Relaxed structures: Pnma YF3(101) on Fd-3m Si(111)

1 cell of YF3(101) on 4 of Si(111), with [010] along [1-21]; the film is strained by −0.4% and −2.7% in the plane and +1.5% along its normal. The learned potential PET-MAD placed the film on the substrate, for up to three pairs of terminations. DFT then relaxed up to 6 Å on each side of the interface, with the rest of the substrate held and the rest of the film rigid, and the same atoms of each slab alone.

The interface (72 F, 4 H, 64 Si and 24 Y atoms), relaxed in r2SCAN+rVV10:
164
Lattice="0 6.6516 0 -7.6806 0 0 0 0 61.44" pbc="T T F"
H -7.669 0.006 6.68
H -3.829 0.006 6.68
H -5.749 3.332 6.68
H -1.909 3.332 6.68
Si -7.672 0.004 8.174
Si -3.832 0.004 8.174
Si -5.752 3.33 8.174
Si -1.912 3.33 8.174
Si -5.753 1.111 8.93
Si -1.913 1.111 8.93
Si -7.673 4.437 8.93
Si -3.833 4.437 8.93
Si -5.751 1.112 11.279
Si -1.911 1.112 11.279
Si -7.671 4.438 11.279
Si -3.831 4.438 11.279
Si -7.671 2.22 12.058
Si -3.831 2.22 12.058
Si -5.751 5.546 12.058
Si -1.911 5.546 12.058
Si -3.84 2.217 14.405
Si 0 2.217 14.405
Si -5.76 5.543 14.405
Si -1.92 5.543 14.405
Si -3.84 0 15.189
Si 0 0 15.189
Si -5.76 3.326 15.189
Si -1.92 3.326 15.189
Si -3.84 0 17.541
Si 0 0 17.541
Si -5.76 3.326 17.541
Si -1.92 3.326 17.541
Si -5.76 1.109 18.325
Si -1.92 1.109 18.325
Si -3.84 4.434 18.325
Si 0 4.434 18.325
Si -5.76 1.109 20.676
Si -1.92 1.109 20.676
Si -3.84 4.434 20.676
Si 0 4.434 20.676
Si -3.84 2.217 21.46
Si 0 2.217 21.46
Si -5.76 5.543 21.46
Si -1.92 5.543 21.46
Si -3.84 2.217 23.812
Si 0 2.217 23.812
Si -5.76 5.543 23.812
Si -1.92 5.543 23.812
Si -3.84 0 24.596
Si 0 0 24.596
Si -5.76 3.326 24.596
Si -1.92 3.326 24.596
Si -5.747 3.317 26.931
Si -1.922 3.314 26.938
Si -7.675 0.012 26.965
Si -3.836 0.021 26.967
Si -7.673 4.415 27.671
Si -3.834 4.444 27.717
Si -5.757 1.128 27.781
Si -1.913 1.119 27.8
Si -7.631 4.317 29.991
Si -3.922 4.492 30.072
Si -5.858 1.157 30.151
Si -1.817 1.188 30.2
Si -1.859 5.515 30.591
Si -3.859 2.248 30.777
Si -5.866 5.575 30.874
Si -7.645 2.279 31.254
F -1.568 5.307 32.305
F -3.912 2.45 32.51
F -4.011 5.224 33.393
F -2.289 0.895 33.678
Y -6.13 5.264 33.701
F -5.617 0.75 34.164
F -5.691 3.221 34.343
F -0.455 3.984 34.405
Y -2.128 5.495 34.395
F -0.153 6.5 34.514
Y -3.829 1.962 34.751
Y -7.398 1.968 35.051
F -3.394 3.988 35.504
F -3.636 6.577 35.636
F -1.825 1.945 35.941
F -5.859 5.262 36.108
F -5.225 1.959 36.535
F -1.615 5.359 36.7
F -7.574 0.71 36.995
F -7.609 3.241 36.965
Y -3.823 5.268 37.435
F -3.151 3.207 37.934
Y -7.316 5.287 37.856
F -3.15 0.691 37.97
Y -1.297 1.95 38.328
F -5.503 4.019 38.313
F -5.493 6.528 38.314
Y -4.839 1.952 38.815
F -1.044 4.026 39.14
F -1.048 6.523 39.137
F -7.021 1.945 39.522
F -3.408 5.278 39.693
F -2.763 1.948 40.147
F -6.831 5.28 40.319
F -5.124 0.705 40.703
F -5.127 3.2 40.701
Y -1.334 5.275 41.024
Y -4.871 5.277 41.492
F -0.71 0.707 41.553
F -0.705 3.203 41.557
F -3.033 4.025 41.921
F -3.028 6.521 41.925
Y -6.548 1.949 41.986
Y -2.404 1.952 42.454
F -6.29 4.026 42.778
F -6.294 6.523 42.776
F -4.587 1.945 43.161
F -0.973 5.278 43.331
F -0.328 1.948 43.786
F -4.396 5.28 43.958
F -2.69 0.705 44.342
F -2.692 3.2 44.339
Y -6.58 5.275 44.663
Y -2.437 5.277 45.131
F -5.955 0.707 45.192
F -5.951 3.203 45.196
Y -4.113 1.949 45.624
F -0.598 4.025 45.559
F -0.593 6.521 45.563
Y -7.649 1.952 46.092
F -3.855 4.026 46.417
F -3.859 6.523 46.414
F -2.152 1.945 46.8
F -6.219 5.278 46.97
F -5.574 1.948 47.425
F -1.961 5.28 47.596
F -0.255 0.705 47.98
F -0.257 3.2 47.978
Y -4.145 5.275 48.301
F -3.521 0.707 48.831
F -3.516 3.203 48.835
Y -0.002 5.277 48.77
Y -1.676 1.951 49.233
F -5.835 4.035 49.218
F -5.835 6.516 49.222
Y -5.255 1.95 49.794
F -1.444 4.035 50.031
F -1.445 6.519 50.03
F -7.413 1.95 50.333
F -3.782 5.278 50.709
F -3.088 1.951 51.083
F -7.234 5.28 51.271
F -5.522 0.715 51.688
F -5.521 3.189 51.689
Y -1.772 5.278 51.858
F -0.987 0.609 52.514
F -0.987 3.296 52.513
Y -5.341 5.278 52.525
F -3.344 4.072 53.063
F -3.345 6.484 53.063
Y -6.823 1.953 53.242
Y -2.711 1.953 53.3
F -6.426 3.985 53.92
F -6.429 6.571 53.919
F -4.7 1.957 54.125
F -1.011 1.946 54.663

The strained slab of Pnma YF3(101) alone (72 F and 24 Y atoms), relaxed in r2SCAN+rVV10:
96
Lattice="0 6.6516 0 -7.6806 0 0 0 0 35.84" pbc="T T F"
F -0.346 5.29 6.852
F -4.306 5.29 7.394
F -2.586 0.669 7.579
F -2.584 3.26 7.58
Y -6.308 5.291 8.176
Y -2.195 5.291 8.253
F -5.662 0.758 8.43
F -5.661 3.172 8.431
Y -3.674 1.965 8.965
F -0.34 3.943 8.979
F -0.342 6.639 8.978
Y -7.239 1.965 9.636
F -3.493 4.052 9.804
F -3.492 6.529 9.804
F -1.778 1.963 10.217
F -5.942 5.29 10.389
F -5.226 1.965 10.779
F -1.589 5.29 11.15
F -7.566 0.723 11.459
F -7.565 3.204 11.46
Y -3.748 5.291 11.692
F -3.171 0.727 12.263
F -3.17 3.203 12.266
Y -7.329 5.29 12.256
F -5.47 4.04 12.618
F -5.47 6.542 12.618
Y -1.342 1.963 12.715
Y -4.866 1.966 13.182
F -1.071 4.039 13.506
F -1.075 6.536 13.504
F -7.049 1.958 13.889
F -3.435 5.291 14.06
F -2.79 1.961 14.514
F -6.858 5.293 14.686
F -5.152 0.718 15.07
F -5.154 3.213 15.067
Y -1.361 5.288 15.391
F -0.737 0.72 15.92
F -0.732 3.216 15.924
Y -4.899 5.29 15.859
F -3.06 4.038 16.288
F -3.055 6.534 16.292
Y -6.575 1.963 16.353
Y -2.431 1.966 16.82
F -6.317 4.039 17.145
F -6.321 6.536 17.142
F -4.614 1.958 17.528
F -1 5.291 17.698
F -0.355 1.961 18.153
F -4.423 5.293 18.324
F -2.717 0.718 18.708
F -2.72 3.213 18.706
Y -6.607 5.288 19.029
Y -2.464 5.29 19.498
F -5.983 0.72 19.559
F -5.978 3.216 19.563
F -0.625 4.038 19.926
F -0.62 6.534 19.93
Y -4.14 1.963 19.991
Y -7.677 1.966 20.459
F -3.882 4.039 20.784
F -3.887 6.536 20.781
F -2.179 1.958 21.166
F -6.246 5.291 21.337
F -5.601 1.961 21.791
F -1.989 5.293 21.963
F -0.282 0.718 22.347
F -0.285 3.213 22.345
Y -4.172 5.288 22.668
Y -0.029 5.29 23.136
F -3.548 0.72 23.197
F -3.543 3.216 23.202
Y -1.704 1.965 23.599
F -5.863 4.049 23.585
F -5.862 6.529 23.589
Y -5.283 1.964 24.161
F -1.471 4.049 24.398
F -1.472 6.533 24.397
F -7.44 1.964 24.699
F -3.809 5.292 25.076
F -3.116 1.965 25.449
F -7.262 5.293 25.638
F -5.55 0.728 26.055
F -5.549 3.202 26.055
Y -1.799 5.292 26.225
F -1.015 0.622 26.881
F -1.014 3.31 26.88
Y -5.369 5.292 26.891
F -3.371 4.086 27.43
F -3.372 6.497 27.43
Y -6.85 1.966 27.608
Y -2.738 1.966 27.667
F -6.454 3.998 28.287
F -6.456 6.585 28.286
F -4.728 1.97 28.492
F -1.038 1.959 29.029
